Relaxed surfaces of SnGe7 (P-43m)

Miller indices refer to the conventional cell with roughly a = 5.9 Å. A slab's termination, or an adsorbate's site, needn't be the most stable one. Unless it was free, the lattice is the bulk crystal's, which may come from another functional.

A (100) slab with H added as an adsorbate (Ge28HSn4), relaxed in RPBE with the first 20 atoms held:
33
Lattice="8.3969 0 0 0 8.3969 0 0 0 24.6225" pbc="T T F"
Ge 5.665 0 5.683
Ge 1.471 4.198 5.663
Ge 3.057 0 6.494
Ge 7.254 4.198 6.461
Ge 6.272 1.996 7.28
Ge 2.07 2.214 7.276
Ge 2.07 6.183 7.276
Ge 6.272 6.401 7.28
Ge 4.198 2.031 8.763
Ge 0 2.167 8.763
Ge 0 6.23 8.763
Ge 4.198 6.366 8.763
Sn 0 0 10.295
Ge 4.198 0 10.295
Ge 0 4.198 10.295
Sn 4.198 4.198 10.295
Ge 2.167 0 11.827
Ge 6.23 0 11.827
Ge 2.031 4.198 11.827
Ge 6.366 4.198 11.827
Ge 6.235 2.106 13.223
Ge 6.235 6.291 13.224
Ge 2.081 2.102 13.337
Ge 2.081 6.294 13.337
Ge 8.319 1.971 14.74
Ge 4.225 2.143 14.737
Ge 4.225 6.253 14.738
Ge 8.319 6.427 14.74
Ge 7.397 4.199 15.426
Ge 4.85 0 15.946
Sn 4.817 4.198 16.525
Sn 7.611 0 16.598
H 4.049 0.001 17.302

A (100) slab with H added as an adsorbate (Ge28HSn4), relaxed in RPBE with the first 20 atoms held:
33
Lattice="8.3969 0 0 0 8.3969 0 0 0 24.6225" pbc="T T F"
Sn 7.714 0 5.517
Sn 4.879 4.198 5.516
Ge 5.095 0 6.613
Ge 7.494 4.198 6.625
Ge 8.388 1.987 7.376
Ge 4.205 2.208 7.373
Ge 4.205 6.189 7.373
Ge 8.388 6.41 7.376
Ge 2.099 2.099 8.859
Ge 6.298 2.099 8.859
Ge 2.099 6.298 8.859
Ge 6.298 6.298 8.859
Ge 2.167 0 10.295
Ge 6.23 0 10.295
Ge 2.031 4.198 10.295
Ge 6.366 4.198 10.295
Sn 0 0 11.827
Ge 4.198 0 11.827
Ge 0 4.198 11.827
Sn 4.198 4.198 11.827
Ge 0.034 2.116 13.343
Ge 4.191 2.071 13.392
Ge 0.051 6.229 13.362
Ge 4.204 6.437 13.557
Ge 6.329 1.986 14.787
Ge 2.091 2.073 14.832
Ge 1.999 5.84 14.941
Ge 6.432 5.994 14.856
Ge 2.92 8.111 15.575
Ge 5.511 8.154 15.808
Ge 7.168 3.942 16.194
Ge 1.437 3.907 16.625
H 6.434 4.025 17.585

A (311) slab with H added as an adsorbate (Ge35HSn5), relaxed in RPBE with the first 26 atoms held:
41
Lattice="8.3969 0 0 4.1984 13.9246 0 0 0 23.1731" pbc="T T F"
Ge 6.396 8.104 6.02
Ge 9.861 10.711 5.987
Sn 4.191 2.398 6.156
Ge 7.337 10.379 6.595
Ge 10.539 8.476 6.904
Ge 8.36 1.876 7.23
Ge 4.343 7.375 7.497
Ge 2.265 0.835 7.561
Ge 6.093 0.811 7.556
Ge 8.351 7.476 7.577
Sn 8.401 4.676 7.946
Ge 4.194 4.747 8.011
Ge 6.278 12.183 8.028
Ge 10.483 12.154 8.039
Ge 8.397 11.352 9.354
Ge 4.198 11.475 9.412
Ge 2.167 4.41 9.47
Ge 6.23 4.41 9.47
Ge 2.099 1.899 9.874
Ge 6.298 1.899 9.874
Sn 4.198 8.861 9.874
Ge 8.397 8.861 9.874
Ge 8.397 1.225 11.145
Ge 4.198 1.348 11.203
Ge 6.366 8.208 11.261
Ge 10.428 8.208 11.261
Ge 2.151 5.725 11.594
Ge 6.423 5.696 11.585
Ge 4.109 12.563 11.723
Sn 8.561 12.54 11.882
Ge 5.125 3.224 12.831
Ge 4.239 5.595 13.036
Ge 6.209 11.748 12.999
Ge 8.496 5.508 13.054
Ge 6.252 9.215 13.537
Ge 10.875 9.28 13.541
Ge 10.712 11.932 13.518
Sn 7.808 2.757 13.57
Ge 8.603 8.089 13.777
H 6.071 12.407 14.422
Ge 4.347 7.798 14.687

A (311) slab with H added as an adsorbate (Ge35HSn5), relaxed in RPBE with the first 26 atoms held:
41
Lattice="8.3969 0 0 4.1984 13.9246 0 0 0 23.1731" pbc="T T F"
Ge 4.238 7.846 5.952
Ge 8.617 8.075 6.881
Sn 7.767 2.697 7.064
Ge 6.238 9.149 7.077
Ge 10.839 9.367 7.174
Ge 10.619 12.04 7.375
Ge 4.168 5.564 7.545
Ge 8.412 5.473 7.595
Ge 5.098 3.183 7.781
Ge 6.22 11.554 7.952
Ge 2.099 5.696 9.008
Ge 6.298 5.696 9.008
Ge 4.198 12.659 9.008
Sn 8.397 12.659 9.008
Ge 6.366 8.208 9.412
Ge 10.428 8.208 9.412
Ge 8.397 1.225 9.528
Ge 4.198 1.348 9.47
Ge 2.099 1.899 10.799
Ge 6.298 1.899 10.799
Sn 4.198 8.861 10.799
Ge 8.397 8.861 10.799
Ge 2.167 4.41 11.203
Ge 6.23 4.41 11.203
Ge 8.397 11.352 11.319
Ge 4.198 11.475 11.261
Ge 6.294 12.178 12.611
Ge 10.495 12.218 12.613
Ge 4.19 4.764 12.659
Sn 8.393 4.683 12.763
Ge 2.252 0.821 13.111
Ge 6.079 0.843 13.13
Ge 4.297 7.419 13.146
Ge 8.34 7.6 13.087
Ge 8.365 1.882 13.376
Ge 7.15 10.312 14.119
Ge 10.516 8.191 14.235
Ge 9.676 10.576 14.379
Sn 4.16 2.412 14.518
Ge 6.339 7.99 14.689
H 10.342 7.604 15.679

A (111) slab with H added as an adsorbate (Ge21HSn3), relaxed in RPBE with the first 16 atoms held:
25
Lattice="8.3969 0 0 4.1984 7.2719 0 0 0 22.0208" pbc="T T F"
Ge 2.087 1.205 5.725
Ge 6.31 1.205 5.725
Ge 4.198 4.862 5.725
Sn 8.397 4.848 6.43
Ge 0 0 6.582
Ge 4.198 0.226 6.717
Ge 2.295 3.523 6.717
Ge 6.102 3.523 6.717
Sn 0 0 9.318
Ge 4.198 0 9.318
Ge 2.099 3.636 9.318
Ge 6.298 3.636 9.318
Ge 4.198 2.424 10.092
Ge 8.397 2.502 10.203
Ge 6.366 6.021 10.203
Ge 10.428 6.021 10.203
Sn 4.204 2.42 12.838
Ge 8.37 2.556 12.777
Ge 6.41 5.995 12.801
Ge 10.368 6.017 12.777
Ge 1.944 1.148 13.355
Ge 4.176 5.015 13.355
Ge 6.431 1.135 13.531
Ge 8.408 4.842 14.031
H 6.459 1.119 15.098

A (111) slab with H added as an adsorbate (Ge21HSn3), relaxed in RPBE with the first 16 atoms held:
25
Lattice="8.3969 0 0 4.1984 7.2719 0 0 0 22.0208" pbc="T T F"
Ge 8.397 4.848 5.43
Ge 1.949 1.125 6.12
Ge 6.447 1.125 6.12
Ge 4.198 5.021 6.12
Sn 4.198 2.424 6.648
Ge 8.397 2.574 6.712
Ge 6.428 5.985 6.712
Ge 10.366 5.985 6.712
Ge 8.397 2.502 9.318
Ge 6.366 6.021 9.318
Ge 10.428 6.021 9.318
Ge 4.198 2.424 9.429
Sn 0 0 10.203
Ge 4.198 0 10.203
Ge 2.099 3.636 10.203
Ge 6.298 3.636 10.203
Ge 4.198 0.246 12.793
Ge 2.219 3.471 12.773
Ge 6.178 3.471 12.773
Ge 8.397 0.06 12.917
Sn 8.397 4.883 13.127
Ge 4.198 4.859 13.509
Ge 2.102 1.19 13.876
Ge 6.295 1.19 13.876
H 4.198 4.721 15.071
